Relaxed structures: amorphous SiO2/HfO2 with an oxide layer of 75% Be and 25% Ba

Each slab has the added oxide between SiO2 below and HfO2 above. Learned potentials melted, quenched and relaxed it. DFT then relaxed only its middle, for up to 12 steps.

A slab (Ba2Be6Hf24O104Si24), relaxed in r2SCAN:
160
Lattice="10.5 0 0 0 10.5 0 0 0 28" pbc="T T F"
O 4.412 6.795 5.179
O 7.144 5.593 5.281
O 6.762 8.245 5.319
O 9.366 8.758 5.328
O 7.743 0.365 5.513
O 1.712 7.989 5.51
O 1.966 5.513 5.715
Si 6.051 6.814 5.694
O 9.973 4.476 5.762
Si 2.872 6.86 5.9
Si 7.913 9.271 5.908
O 7.751 3.126 6.058
Si 8.308 4.665 6.084
Si 0.274 8.526 6.147
O 5.55 1.588 6.189
Si 7.18 1.645 6.388
Si 0.908 4.649 6.621
O 0.64 10.018 6.639
O 3.124 0.401 6.74
O 1.903 3.441 7.144
Si 4.538 0.977 7.307
O 5.881 6.712 7.306
O 10.245 7.582 7.347
O 8.402 5.485 7.481
O 3.268 7.054 7.478
Si 1.796 0.036 7.61
O 7.734 9.245 7.557
O 4.245 4.676 7.682
O 7.498 1.3 7.966
O 0.429 5.288 8.054
Si 4.544 6.226 8.064
Si 9.655 6.299 8.132
Si 3.195 3.532 8.156
O 5.365 10.351 8.157
O 4.045 2.17 8.265
O 1.057 1.199 8.504
Si 6.973 10.341 8.515
O 2.264 9.379 8.655
O 2.459 3.399 9.609
O 9.224 6.684 9.617
O 4.591 6.336 9.67
Si 1.669 1.972 9.817
O 7.25 10.131 10.068
Si 2.123 9.736 10.246
O 2.613 0.798 10.466
O 0.458 2.382 10.801
O 6.919 5.97 10.776
O 0.591 9.544 10.833
Si 8.425 6.625 11.018
Si 5.45 6.681 10.996
O 5.669 8.274 11.059
O 2.745 8.705 11.343
Si 6.969 9.2 11.383
O 8.204 8.141 11.571
O 0.685 7.071 12.042
Si 1.193 8.548 12.034
O 9.05 5.578 12.061
Si 0.69 2.876 12.317
O 4.884 6.114 12.4
Ba 7.421 3.559 12.458
O 0.987 4.447 12.504
O 4.452 3.557 12.578
Be 0.036 5.798 12.561
O 6.71 10.141 12.638
O 2.039 2.171 12.968
O 9.885 2.416 13.145
Be 3.56 2.499 13.124
Si 4.449 4.935 13.464
O 1.128 9.251 13.486
Be 1.502 4.773 14.007
O 3.017 5.325 14.125
Be 6.539 9.908 14.104
Be 1.871 10.335 14.197
O 0.115 5.794 14.284
O 5.688 4.672 14.546
O 3.374 9.954 14.453
O 9.12 0.131 14.63
O 3.714 2.046 14.648
Be 2.062 2.244 14.642
O 7.245 8.683 14.846
O 8.265 3.545 14.916
O 5.854 0.454 15.069
Hf 9.702 2.005 15.124
O 1.282 3.577 15.108
Si 4.233 0.588 15.206
O 1.302 0.973 15.196
O 9.775 7.981 15.269
Si 8.731 9.229 15.265
Si 9.641 6.354 15.426
Ba 2.216 7.627 15.544
O 8.083 6.108 15.857
Hf 6.875 4.222 16.16
O 8.319 1.793 16.649
O 3.782 0.475 16.785
O 10.48 5.855 16.779
O 8.373 9.494 16.863
O 0.143 2.361 17.032
O 5.839 2.551 17.044
O 5.761 5.96 17.004
Hf 6.827 7.665 17.032
Hf 1.365 4.175 17.103
O 5.772 9.339 17.146
O 0.704 9.554 17.159
Hf 6.797 0.647 17.267
O 2.831 5.408 17.318
Hf 1.622 0.803 17.444
O 2.617 2.732 17.632
O 3.287 7.883 17.922
O 8.238 4.221 18.045
O 8.239 7.492 18.381
Hf 4.348 2.343 18.505
Hf 9.202 2.334 18.49
Hf 4.321 6.077 18.462
Hf 9.717 9.337 18.487
Hf 4.215 9.474 18.531
Hf 9.419 5.873 18.585
O 8.138 0.638 18.825
O 0.279 4.227 18.927
O 2.9 0.495 18.986
O 0.185 0.735 18.992
O 5.545 0.711 18.967
O 5.034 4.183 19.021
O 0.158 7.6 19.038
O 5.587 7.67 19.008
O 9.556 2.417 20.628
O 9.555 5.916 20.628
O 9.554 9.416 20.628
O 4.302 2.418 20.652
O 4.301 5.917 20.651
O 4.301 9.417 20.652
O 1.584 2.41 20.838
O 6.829 2.419 20.836
O 1.583 5.912 20.835
O 6.828 5.917 20.837
O 1.584 9.413 20.838
O 6.826 9.418 20.838
Hf 0.469 0.662 21.116
Hf 5.714 0.668 21.133
Hf 0.469 4.161 21.113
Hf 5.714 4.167 21.134
Hf 0.469 7.662 21.114
Hf 5.714 7.666 21.134
Hf 3.049 2.411 22.235
Hf 8.306 2.416 22.216
Hf 3.048 5.911 22.233
Hf 8.306 5.915 22.216
Hf 3.049 9.411 22.235
Hf 8.305 9.416 22.216
O 4.344 0.665 22.608
O 9.597 0.666 22.584
O 4.345 4.165 22.61
O 9.6 4.163 22.584
O 4.345 7.663 22.609
O 9.598 7.667 22.583
O 1.901 0.661 22.656
O 7.158 0.669 22.651
O 1.901 4.162 22.651
O 7.16 4.168 22.652
O 1.901 7.661 22.652
O 7.159 7.666 22.65

A slab (Ba2Be6Hf24O104Si24), relaxed in r2SCAN:
160
Lattice="10.5 0 0 0 10.5 0 0 0 28" pbc="T T F"
O 4.008 6.889 5.242
O 0.987 2.714 5.38
O 1.86 5.415 5.369
O 1.375 8.033 5.426
O 0.278 0.039 5.573
O 5.607 4.732 5.613
O 6.736 7.254 5.627
Si 2.464 6.873 5.839
O 9.162 8.438 5.78
Si 5.41 6.345 5.937
O 5.872 1.86 5.963
Si 0.933 4.253 6.002
O 9.908 4.815 6.107
Si 0.179 8.973 6.079
Si 1.073 1.298 6.232
O 6.916 9.828 6.226
Si 6.163 3.413 6.43
O 7.766 3.491 6.448
Si 7.649 8.38 6.418
O 2.594 0.757 6.453
Si 6.219 0.589 6.96
Si 8.824 4.387 7.248
O 1.383 4.031 7.531
O 5.21 6.527 7.535
O 2.664 7.051 7.459
O 4.829 0.07 7.657
O 0.377 8.959 7.678
O 0.527 1.597 7.762
Si 3.307 0.58 7.908
O 5.564 3.476 7.931
O 8.032 5.595 7.928
O 7.77 8.082 8.028
O 7.292 1.156 8.073
Si 3.836 6.4 8.386
O 3.392 2.081 8.531
Si 0.557 3.048 8.51
O 9.531 3.603 8.488
O 3.46 4.846 8.509
Si 4.21 3.451 8.794
O 2.446 10.055 8.87
Si 8.028 6.833 8.975
Si 0.985 9.417 9.094
O 9.469 6.702 9.676
O 10.474 10.45 9.85
O 4.273 6.877 9.903
O 1.17 3.001 9.953
Ba 7.631 2.376 10.053
O 6.921 6.956 10.119
O 1.093 8.129 10.088
O 3.957 3.265 10.492
O 5.778 4.799 10.841
Si 5.582 6.383 10.812
Si 10.305 7.456 10.834
Si 2.352 3.234 11.058
Si 9.841 10.206 11.331
O 9.38 8.642 11.454
O 2.024 4.7 11.615
O 8.587 0.63 11.651
Be 5.104 3.77 11.782
O 2.245 2.019 12.037
O 0.181 6.468 12.004
O 6.276 2.765 12.407
O 5.573 6.923 12.375
O 0.522 10.415 12.433
Be 1.125 1.369 12.731
Si 0.95 5.247 12.724
O 4.21 4.002 13.139
O 10.412 4.153 13.221
Si 6.978 3.41 13.728
O 6.988 5.024 13.687
Si 6.258 6.485 13.804
Ba 7.587 10.433 13.826
O 3.885 1.265 13.945
Be 9.905 2.878 13.883
O 1.86 5.884 13.909
O 0.358 1.674 14.02
Be 0.365 0.035 14.068
O 8.341 2.687 14.129
Si 4.26 2.796 14.214
O 7.376 7.555 14.302
O 1.87 10.007 14.657
O 5.828 2.914 14.937
Si 3.286 0.208 15.04
O 5.09 6.356 14.974
Hf 3.289 5.307 15.07
O 9.866 10.004 15.182
O 4.649 9.878 15.341
O 3.294 3.339 15.373
Be 7.9 7.681 15.725
O 2.634 0.838 16.446
O 2.056 5.521 16.628
O 9.131 7.495 16.638
Hf 0.767 10.294 16.585
O 6.771 8.181 16.747
O 4.416 4.865 17.013
O 6.94 4.903 16.972
O 1.231 8.354 17.072
O 4.972 1.324 17.205
O 10.255 1.516 17.244
Hf 5.668 3.204 17.177
O 10.028 4.575 17.237
Hf 5.415 9.806 17.204
Hf 0.384 6.484 17.288
O 4.192 8.116 17.258
Hf 5.619 6.515 17.406
Be 0.245 3.032 17.834
O 7.288 10.259 17.971
O 7.326 2.767 18.195
O 1.836 3.051 18.272
Hf 3.143 1.377 18.414
Hf 8.392 4.737 18.426
Hf 8.288 8.262 18.404
Hf 8.688 1.198 18.501
Hf 2.943 4.844 18.49
Hf 2.708 8.401 18.584
O 1.854 10.283 18.577
O 7.112 6.623 18.78
O 4.399 3.139 18.903
O 1.759 6.532 18.862
O 9.625 6.575 18.944
O 9.605 9.866 18.904
O 4.358 10.019 18.947
O 4.388 6.363 19.026
O 9.665 3.042 19.062
O 3.217 1.265 20.617
O 8.468 1.268 20.605
O 3.217 4.764 20.617
O 8.471 4.77 20.602
O 3.213 8.272 20.617
O 8.467 8.279 20.602
O 0.499 1.269 20.808
O 5.745 1.266 20.811
O 0.5 4.766 20.804
O 5.745 4.769 20.803
O 0.496 8.271 20.81
O 5.743 8.269 20.804
Hf 4.632 3.017 21.097
Hf 9.885 3.017 21.087
Hf 4.631 6.518 21.097
Hf 9.886 6.518 21.086
Hf 4.629 10.018 21.1
Hf 9.883 10.021 21.09
Hf 1.969 1.266 22.203
Hf 7.223 1.267 22.193
Hf 1.968 4.764 22.201
Hf 7.221 4.769 22.187
Hf 1.967 8.268 22.203
Hf 7.22 8.269 22.189
O 0.821 3.018 22.624
O 3.265 3.013 22.573
O 6.076 3.022 22.618
O 8.516 3.02 22.558
O 0.824 6.515 22.618
O 3.266 6.516 22.573
O 6.077 6.52 22.617
O 8.518 6.521 22.555
O 0.821 10.019 22.624
O 3.265 10.017 22.578
O 6.075 10.016 22.622
O 8.516 10.021 22.566

A slab (Ba2Be6Hf24O104Si24), relaxed in r2SCAN:
160
Lattice="10.5 0 0 0 10.5 0 0 0 28" pbc="T T F"
O 7.545 0.778 5.156
O 10.329 0.141 5.272
O 1.851 8.677 5.384
O 4.796 1.503 5.5
O 2.401 5.958 5.602
O 2.276 0.732 5.65
O 6.737 3.185 5.668
Si 8.825 0.057 5.885
Si 6.364 1.635 5.913
O 4.416 7.71 5.885
O 8.548 8.969 5.88
Si 2.773 7.508 6.038
Si 1.202 10.078 5.978
O 6.147 5.694 6.08
O 2.776 3.269 6.16
Si 3.366 1.736 6.267
O 0.393 4.509 6.616
Si 2.027 4.667 6.57
Si 6.69 4.343 6.781
O 9.346 6.672 6.821
Si 5.548 6.995 6.842
Si 8.456 7.984 7.146
O 8.212 4.478 7.324
O 8.913 0.657 7.417
Si 9.656 5.201 7.432
O 6.854 7.806 7.354
O 6.475 1.238 7.496
O 2.497 7.604 7.637
O 0.888 9.844 7.568
O 3.584 1.217 7.783
O 5.593 3.934 7.923
O 2.55 5.073 8.058
O 4.798 6.534 8.202
Si 7.773 1.135 8.479
Si 3.217 6.475 8.548
O 9.142 8.653 8.45
Si 0.05 9.358 8.87
O 10.115 5.268 8.979
O 7.672 2.599 9.233
Si 3.877 1.384 9.382
Si 6.224 3.425 9.358
O 7.476 0.058 9.622
O 0.535 7.915 9.616
O 10.342 0.084 9.835
O 5.052 2.426 9.859
Si 10.263 6.532 10.037
O 2.525 1.889 10.12
O 4.296 10.436 10.051
O 3.04 6.485 10.159
O 6.576 4.729 10.267
O 8.691 6.546 10.486
Si 7.668 0.107 11.221
Be 10.453 0.663 11.238
Si 7.777 5.384 11.182
O 0.654 5.981 11.267
O 0.285 2.473 11.407
Si 1.909 2.65 11.41
Si 2.259 5.788 11.41
O 2.455 4.163 11.454
Si 4.868 10.011 11.51
Be 9.228 2.76 11.591
O 8.772 1.19 11.701
O 5.457 8.471 11.695
O 8.043 9.072 11.674
O 8.571 4.144 11.823
O 6.183 0.427 11.873
O 0.915 10.395 12.17
O 7.083 6.412 12.317
Si 6.941 8.062 12.342
O 3.669 10.111 12.619
O 2.394 1.898 12.812
O 2.726 6.404 12.819
Si 2.179 0.249 13.042
O 6.932 8.52 13.894
Be 2.264 5.798 14.143
O 8.329 2.959 14.438
O 5.87 3.249 14.482
Ba 4.299 8.02 14.46
Be 7.01 2.196 14.587
O 1.906 10.198 14.571
Ba 0.365 2.742 14.755
O 2.948 4.632 14.788
Hf 7.57 4.77 14.83
O 9.768 0.315 14.949
O 9.348 5.717 15.044
O 9.855 8.325 15.042
Hf 8.162 9.722 15.017
O 6.774 0.782 15.203
O 6.004 6 15.246
O 1.437 6.605 15.181
Be 0.366 9.694 15.184
Hf 4.198 3.35 15.534
O 3.01 1.84 15.571
Si 10.349 6.865 15.616
O 7.253 4.265 16.723
O 0.947 9.525 16.691
Hf 2.425 0.368 16.794
O 0.943 4.324 16.761
O 4.053 7.063 16.824
O 7.378 9.383 16.777
O 4.248 9.874 16.843
Hf 6.083 0.556 17.207
O 4.108 4.531 17.223
Hf 2.33 5.77 17.193
O 0.136 6.949 17.241
Hf 5.904 5.93 17.265
O 4.978 2.232 17.523
O 7.748 6.729 17.515
O 1.239 1.657 17.726
O 7.66 1.508 17.964
Be 4.666 3.533 18.356
Hf 4.056 8.434 18.42
Hf 0.688 8.533 18.421
Hf 7.622 3.345 18.467
Hf 0.746 3.374 18.464
Hf 7.526 8.357 18.515
O 2.325 7.255 18.603
O 5.687 7.302 18.779
O 2.4 9.807 18.841
O 9.388 4.108 18.888
O 5.891 4.394 18.932
O 9.357 9.251 18.917
O 5.887 9.834 18.899
O 2.238 4.579 18.955
O 0.609 3.249 20.605
O 4.11 3.249 20.602
O 7.613 3.251 20.6
O 0.602 8.5 20.597
O 4.111 8.499 20.597
O 7.621 8.501 20.597
O 0.609 0.527 20.792
O 4.111 0.524 20.793
O 7.612 0.527 20.789
O 0.608 5.775 20.793
O 4.109 5.774 20.794
O 7.61 5.777 20.789
Hf 2.357 4.66 21.087
Hf 5.86 4.66 21.084
Hf 9.358 4.658 21.085
Hf 2.357 9.913 21.081
Hf 5.863 9.912 21.079
Hf 9.36 9.908 21.082
Hf 0.609 1.993 22.187
Hf 4.111 1.996 22.184
Hf 7.612 1.994 22.182
Hf 0.607 7.247 22.181
Hf 4.11 7.246 22.181
Hf 7.612 7.246 22.18
O 2.356 8.539 22.549
O 5.862 8.539 22.549
O 2.36 0.847 22.608
O 5.861 0.847 22.607
O 9.36 0.843 22.61
O 2.36 3.289 22.56
O 5.862 3.288 22.555
O 9.356 3.286 22.559
O 2.358 6.1 22.609
O 5.86 6.098 22.608
O 9.357 6.095 22.609
O 9.361 8.538 22.56

A slab (Ba2Be6Hf24O104Si24), relaxed in r2SCAN:
160
Lattice="10.5 0 0 0 10.5 0 0 0 28" pbc="T T F"
O 3.939 5.173 5.415
O 6.318 6.711 5.392
O 1.421 1.264 5.646
O 8.316 8.392 5.571
O 9.181 1.003 5.712
O 1.202 4.577 5.711
O 3.978 0.631 5.847
O 0.269 9.429 5.847
O 8.992 4.563 5.909
O 10.44 6.802 5.918
O 5.67 9.144 5.879
O 6.534 1.057 6.071
Si 5.37 5.598 6.084
Si 0.126 0.5 6.23
O 6.305 4.277 6.24
Si 6.825 8.054 6.154
Si 2.709 4.539 6.303
Si 9.786 8.22 6.277
Si 10.389 5.257 6.391
Si 5.329 0.082 6.521
Si 2.78 1.459 6.515
O 3.137 3.019 6.6
Si 7.97 1.132 6.794
Si 7.769 4.099 6.899
O 8.038 2.604 7.429
O 4.993 6.322 7.485
O 2.613 5.385 7.687
O 0.086 0.824 7.842
O 7.034 8.044 7.782
O 9.595 8.329 7.893
O 8.042 10.459 7.906
O 2.591 0.856 8.016
O 10.423 5.112 8.026
O 5.168 0.045 8.144
O 7.86 4.992 8.248
Si 3.793 6.082 8.528
Si 8.206 8.943 8.471
Si 1.27 0.757 8.943
O 3.023 7.47 9.02
Si 9.235 4.966 9.118
O 1.438 9.719 9.51
Si 4.821 0.255 9.743
O 4.368 5.393 9.839
Si 2.586 8.661 10.021
O 8.307 8.797 10.021
O 1.318 1.863 10.103
O 9.282 3.628 10.117
O 3.949 1.568 10.192
O 3.96 9.489 10.302
O 9.358 5.958 10.432
O 6.22 0.384 10.551
Si 2.681 2.215 10.957
O 2.803 3.804 11.108
Si 4.178 4.7 11.3
Si 9.24 4.62 11.421
O 1.93 8.056 11.42
O 5.406 3.766 11.59
Si 8.451 8.715 11.589
Si 6.806 0.577 12.079
O 7.224 7.785 12.146
O 9.83 8.058 12.144
Be 6.712 3.478 12.215
O 0.714 10.248 12.203
O 8.217 10.203 12.163
O 7.857 4.679 12.253
Si 0.818 8.674 12.447
O 2.445 1.623 12.471
O 7.099 2.056 12.546
O 3.89 5.732 12.511
O 10.382 4.429 12.567
Si 1.107 0.974 13.148
O 10.24 1.863 13.149
O 5.835 10.19 13.076
Be 6.393 8.774 13.156
Hf 7.576 6.31 13.689
Si 10.271 3.333 13.824
Be 4.698 6.058 13.793
O 1.164 8.419 13.998
O 6.023 5.373 14.112
Ba 1.777 5.871 14.109
O 6.665 8.034 14.427
O 1.18 3.337 14.62
O 1.517 0.556 14.695
O 9.123 3.774 14.845
O 3.981 6.969 14.784
O 8.89 6.673 15.1
Ba 4.269 0.421 15.342
Be 1.398 9.292 15.309
Be 1.471 2.095 15.565
Be 6.8 8.696 15.729
O 2.628 8.89 16.284
O 2.74 2.369 16.462
O 0.175 9.172 16.529
O 8.049 9.233 16.491
O 2.747 5.416 16.626
O 5.524 8.828 16.589
O 0.26 1.9 16.673
O 5.425 2.337 16.68
Hf 4.019 7.272 16.715
O 8.226 1.949 16.849
O 10.48 5.564 16.814
Hf 9.467 7.408 16.836
Hf 9.473 3.666 16.862
O 5.278 5.551 16.857
Hf 9.32 0.299 17.182
Hf 4.083 3.832 17.151
O 7.896 4.195 17.912
O 7.863 7.192 17.991
Hf 6.647 2.012 18.198
Hf 1.478 5.553 18.241
Hf 1.629 9.086 18.197
O 2.638 0.285 18.331
Hf 1.651 1.992 18.296
Hf 6.59 5.64 18.33
O 2.665 7.308 18.343
Hf 6.623 9.136 18.317
O 7.962 0.201 18.608
O 0.15 3.722 18.639
O 2.72 3.786 18.634
O 0.133 7.393 18.637
O 0.128 0.276 18.719
O 5.487 0.314 18.678
O 5.437 3.781 18.778
O 5.396 7.396 18.756
O 1.304 2.053 20.382
O 6.554 2.054 20.384
O 1.304 5.562 20.38
O 6.554 5.559 20.384
O 1.306 9.06 20.381
O 6.555 9.059 20.384
O 4.027 2.063 20.577
O 9.276 2.064 20.577
O 4.027 5.562 20.578
O 9.275 5.563 20.576
O 4.027 9.062 20.577
O 9.278 9.061 20.577
Hf 5.142 0.312 20.867
Hf 10.392 0.313 20.865
Hf 5.141 3.813 20.87
Hf 10.39 3.814 20.866
Hf 5.142 7.314 20.867
Hf 10.392 7.312 20.865
Hf 2.556 2.059 21.966
Hf 7.807 2.06 21.968
Hf 2.555 5.561 21.966
Hf 7.807 5.561 21.968
Hf 2.556 9.061 21.966
Hf 7.808 9.061 21.967
O 1.263 0.312 22.338
O 6.514 0.313 22.34
O 1.264 3.814 22.336
O 6.513 3.811 22.341
O 1.263 7.314 22.338
O 6.513 7.315 22.34
O 3.704 0.312 22.39
O 8.955 0.311 22.39
O 3.704 3.811 22.394
O 8.955 3.813 22.393
O 3.704 7.311 22.391
O 8.955 7.31 22.392

A slab (Ba2Be6Hf24O104Si24), relaxed in r2SCAN:
160
Lattice="10.5 0 0 0 10.5 0 0 0 28" pbc="T T F"
O 1.486 5.811 5.133
O 1.448 0.438 5.427
O 2.027 2.975 5.389
O 0.643 8.482 5.49
O 9.312 0.175 5.808
O 3.98 1.221 5.804
Si 1.259 4.335 5.847
O 10.128 4.132 5.886
O 6.756 0.891 5.97
Si 1.515 7.2 6.042
Si 0.287 9.986 6.049
Si 2.407 1.551 6.123
O 5.111 9.277 6.051
O 3.102 7.544 6.256
Si 5.26 0.381 6.375
Si 8.188 0.898 6.782
Si 4.492 8.036 6.934
O 8.543 2.497 7.109
Si 9.067 4.085 7.141
O 7.865 5.227 7.063
O 5.612 6.841 7.13
O 1.867 4.511 7.35
O 0.76 6.857 7.449
O 0.387 9.993 7.672
O 2.063 1.444 7.753
Si 6.961 6.324 7.928
O 5.217 0.581 7.976
O 8.077 10.421 8.127
Si 0.943 5.465 8.27
O 10.018 4.666 8.392
O 7.754 7.709 8.361
O 4.125 8.691 8.391
Si 0.948 0.635 8.674
Si 7.721 9.164 9.055
Si 4.861 9.972 9.084
O 6.588 5.361 9.229
O 10.459 1.776 9.361
O 1.774 5.769 9.586
O 6.247 9.361 9.722
O 8.26 3.243 9.842
O 5.75 2.792 10.01
O 1.505 10.281 9.963
O 8.886 9.053 10.14
O 4.158 0.466 10.162
Si 6.843 4.018 10.239
Si 9.677 2.746 10.451
O 2.63 7.986 10.735
Si 4.795 1.815 10.919
O 0.004 4.094 10.907
Si 2.439 6.385 10.918
O 9.341 6.55 11.245
Si 1.679 9.241 11.189
O 3.709 5.552 11.433
Si 9.272 8.193 11.44
O 3.714 2.75 11.615
O 6.883 4.568 11.726
Si 10.376 5.416 11.811
O 0.251 8.736 11.779
O 9.516 1.962 11.868
O 5.694 0.968 12.005
O 1.281 6.176 12.028
Be 3.356 4.139 12.066
Ba 6.058 6.676 12.547
O 8.125 8.441 12.528
O 2.41 9.762 12.532
O 7.873 0.666 13.351
Si 9.033 1.88 13.417
O 2.485 4.202 13.412
O 10.134 4.974 13.368
Si 6.226 0.681 13.468
O 1.997 1.527 13.572
Be 8.037 9.473 13.694
O 8.34 3.21 14.036
Be 8.734 4.68 14.046
Si 2.297 10.484 13.957
O 6.292 9.627 14.11
Be 1.028 4.941 14.278
Si 2.304 2.891 14.351
O 10.017 1.234 14.464
O 5.631 1.695 14.531
O 8.227 6.043 14.697
O 9.247 9.135 14.681
O 3.742 10.363 14.696
O 1.29 9.854 15.087
O 1.012 6.266 15.181
Be 10.189 10.401 15.197
O 1.088 3.575 15.251
O 5.618 7.167 15.263
Hf 9.652 7.322 15.347
Be 4.382 1.27 15.399
O 3.331 2.483 15.544
Hf 5.051 9.018 15.721
Ba 7.19 2.445 16.463
O 5.769 4.529 16.618
Hf 6.824 6.19 16.63
O 10.121 0.032 16.817
O 4.933 0.555 16.758
O 3.231 8.215 16.803
O 3.192 4.763 16.9
O 8.42 7.629 16.862
O 8.372 4.768 16.976
Hf 2.013 6.364 17.002
Hf 1.854 3.155 17.168
O 0.483 7.841 17.189
Hf 1.604 9.746 17.266
O 2.293 1.102 17.43
O 5.871 8.696 17.466
O 0.795 5.022 17.822
O 0.116 2.633 17.979
Hf 4.675 4.476 18.328
Hf 4.132 1.19 18.474
O 5.497 2.662 18.501
Hf 9.473 4.418 18.51
O 5.716 6.274 18.452
Hf 9.44 8.214 18.549
Hf 9.727 0.917 18.605
Hf 4.461 7.941 18.619
O 3.048 2.989 18.92
O 3.066 6.454 18.919
O 8.426 2.664 19.03
O 3.373 9.748 18.972
O 0.524 9.793 18.978
O 8.354 9.866 18.995
O 8.769 6.353 19.099
O 4.371 1.063 20.67
O 9.618 1.073 20.658
O 4.375 4.566 20.667
O 9.62 4.57 20.661
O 4.375 8.058 20.673
O 9.622 8.067 20.662
O 1.844 1.058 20.854
O 7.09 1.073 20.861
O 1.844 4.558 20.855
O 7.092 4.575 20.866
O 1.848 8.057 20.861
O 7.093 8.07 20.865
Hf 2.961 2.81 21.147
Hf 8.206 2.823 21.146
Hf 8.205 9.822 21.145
Hf 2.962 6.306 21.151
Hf 8.208 6.322 21.151
Hf 2.961 9.809 21.152
Hf 0.371 1.061 22.242
Hf 0.372 4.559 22.245
Hf 0.373 8.059 22.246
Hf 5.622 1.068 22.255
Hf 5.622 4.568 22.257
Hf 5.624 8.066 22.259
O 4.328 2.818 22.624
O 9.578 2.818 22.618
O 4.325 6.31 22.632
O 9.576 6.316 22.624
O 4.325 9.815 22.631
O 9.575 9.822 22.616
O 1.52 2.807 22.668
O 6.771 2.819 22.677
O 1.517 6.306 22.669
O 6.77 6.322 22.683
O 1.516 9.808 22.669
O 6.768 9.82 22.674

A slab (Ba2Be6Hf24O104Si24), relaxed in r2SCAN:
160
Lattice="10.5 0 0 0 10.5 0 0 0 28" pbc="T T F"
O 3.78 10.468 5.138
O 1.109 0.936 5.217
O 9.047 0.356 5.427
O 6.567 9.819 5.397
O 8.426 7.992 5.555
Si 2.573 0.771 5.897
Si 8.095 9.594 5.929
Si 10.237 1.318 6.052
O 10.096 2.97 6.062
O 6.473 6.124 6.054
Si 5.128 10.182 6.062
O 3.135 2.263 6.236
O 8.878 5.301 6.301
Si 7.968 6.648 6.411
O 5.051 3.951 6.581
O 5.435 1.147 6.744
O 4.681 8.892 6.947
Si 4.541 2.48 7.032
Si 9.962 4.317 7.024
Si 5.628 5.337 7.204
O 0.673 5.413 7.303
O 2.347 10.496 7.333
O 8.275 9.634 7.542
O 10.433 0.871 7.606
O 2.32 7.533 7.722
O 4.578 6.407 7.812
O 7.896 7.128 7.98
Si 3.906 7.888 7.961
Si 0.96 6.769 8.197
O 10.276 7.886 8.185
Si 1.273 0.52 8.437
O 6.603 4.826 8.403
O 9.624 3.639 8.471
Si 8.754 8.41 8.493
O 4.354 2.448 8.638
O 1.804 1.913 9.046
O 3.989 8.427 9.474
Si 3.082 2.718 9.609
O 0.899 9.95 9.563
O 2.775 4.298 9.741
O 1.197 6.346 9.753
Si 7.049 5.14 9.931
Si 9.265 3.373 10.013
O 8.391 8.951 9.96
O 8.015 2.324 10.246
O 8.61 4.836 10.31
O 6.749 6.575 10.588
Si 2.178 5.478 10.7
O 6.227 4.093 10.896
O 10.44 2.855 11.024
Si 3.673 8.119 11.041
O 3.368 2.107 11.053
Si 0.99 9.674 11.144
O 3.549 6.399 11.176
Si 6.972 2.735 11.435
O 2.146 8.61 11.435
Si 8.468 9.317 11.536
O 10.103 9.094 11.799
O 1.235 0.591 11.885
O 5.721 1.841 11.884
O 4.71 8.764 11.991
O 1.534 5.059 12.067
O 8.01 0.201 12.194
Si 6.947 6.726 12.224
Si 0.478 1.998 12.325
Si 4.271 2.48 12.339
Be 4.484 5.522 12.301
O 7.598 8.223 12.376
O 4.002 4.072 12.681
O 7.783 2.953 12.842
O 8.075 5.752 12.892
O 5.575 6.326 12.936
O 1.666 2.717 13.199
Be 2.158 4.272 13.235
Be 8.383 1.34 13.378
O 9.909 1.534 13.397
Be 7.927 4.333 13.53
O 3.952 1.566 13.622
Ba 5.753 9.889 13.832
Be 2.484 1.588 13.964
Be 8.575 6.258 14.439
O 10.142 6.5 14.453
Ba 10.438 9.527 14.467
O 2.038 4.93 14.697
O 7.875 0.817 14.829
O 8.044 4.672 15.018
O 2.004 0.659 15.052
Si 1.014 6.117 15.147
O 7.751 7.494 15.074
O 1.757 7.58 15.444
O 6.527 2.537 16.725
O 0.733 5.505 16.681
O 6.548 9.693 16.734
Hf 2.7 0.893 16.849
Hf 7.757 0.89 16.752
O 3.795 2.699 16.818
O 3.888 9.585 16.788
O 9.152 9.553 16.823
O 9.09 2.578 16.884
Hf 7.819 4.169 16.887
Hf 7.776 7.982 16.905
O 3.433 6.113 17.119
O 8.59 6.086 17.203
Hf 2.537 8.066 17.219
Hf 2.381 4.253 17.283
O 1.363 2.345 17.364
O 1.436 9.947 17.54
O 6.155 4.584 18.096
O 6.135 7.638 18.12
Hf 5.185 2.593 18.311
Hf 10.191 6.019 18.422
O 0.936 7.652 18.384
Hf 5.224 9.668 18.352
Hf 10.271 2.682 18.494
Hf 4.901 6.1 18.494
Hf 10.264 9.448 18.495
O 6.353 0.875 18.579
O 3.81 0.85 18.8
O 1.015 4.395 18.795
O 9.357 0.814 18.869
O 8.945 4.246 18.882
O 3.73 4.261 18.919
O 3.751 7.949 18.946
O 8.966 7.889 18.917
O 4.942 2.583 20.569
O 10.189 2.583 20.563
O 4.941 6.085 20.569
O 10.192 6.079 20.561
O 4.944 9.58 20.567
O 10.191 9.58 20.563
O 2.416 2.586 20.765
O 7.662 2.584 20.757
O 2.414 6.087 20.763
O 7.664 6.087 20.756
O 2.414 9.587 20.765
O 7.666 9.584 20.757
Hf 8.779 0.836 21.045
Hf 8.778 4.335 21.043
Hf 8.78 7.835 21.044
Hf 3.53 0.836 21.056
Hf 3.53 4.337 21.054
Hf 3.528 7.838 21.055
Hf 0.943 2.584 22.149
Hf 0.942 6.083 22.149
Hf 6.196 2.583 22.151
Hf 6.197 6.085 22.15
Hf 0.941 9.584 22.151
Hf 6.198 9.581 22.151
O 4.904 0.834 22.526
O 10.15 0.834 22.518
O 4.902 4.337 22.526
O 10.149 4.335 22.517
O 4.902 7.839 22.525
O 10.149 7.835 22.518
O 2.09 0.836 22.58
O 7.345 0.833 22.572
O 2.09 4.335 22.577
O 7.343 4.335 22.569
O 2.088 7.835 22.578
O 7.345 7.833 22.574
